Relaxed structures from a DFT study of the gas-phase abstraction SiH2Cl2 + O → SiHCl2 + OH

They can include metastable forms and fragments. Learned potentials proposed many of the starting structures.

The reactants' complex (2 Cl, 2 H, 1 O and 1 Si atoms, triplet), relaxed in ωB97X-D3(BJ):
6
pbc="F F F"
Cl -0.969 0.057 1.54
Si -0.104 0.331 -0.294
H -0.377 -0.849 -1.131
H 1.33 0.605 -0.109
Cl -0.959 1.958 -1.184
O 1.08 -2.102 1.178
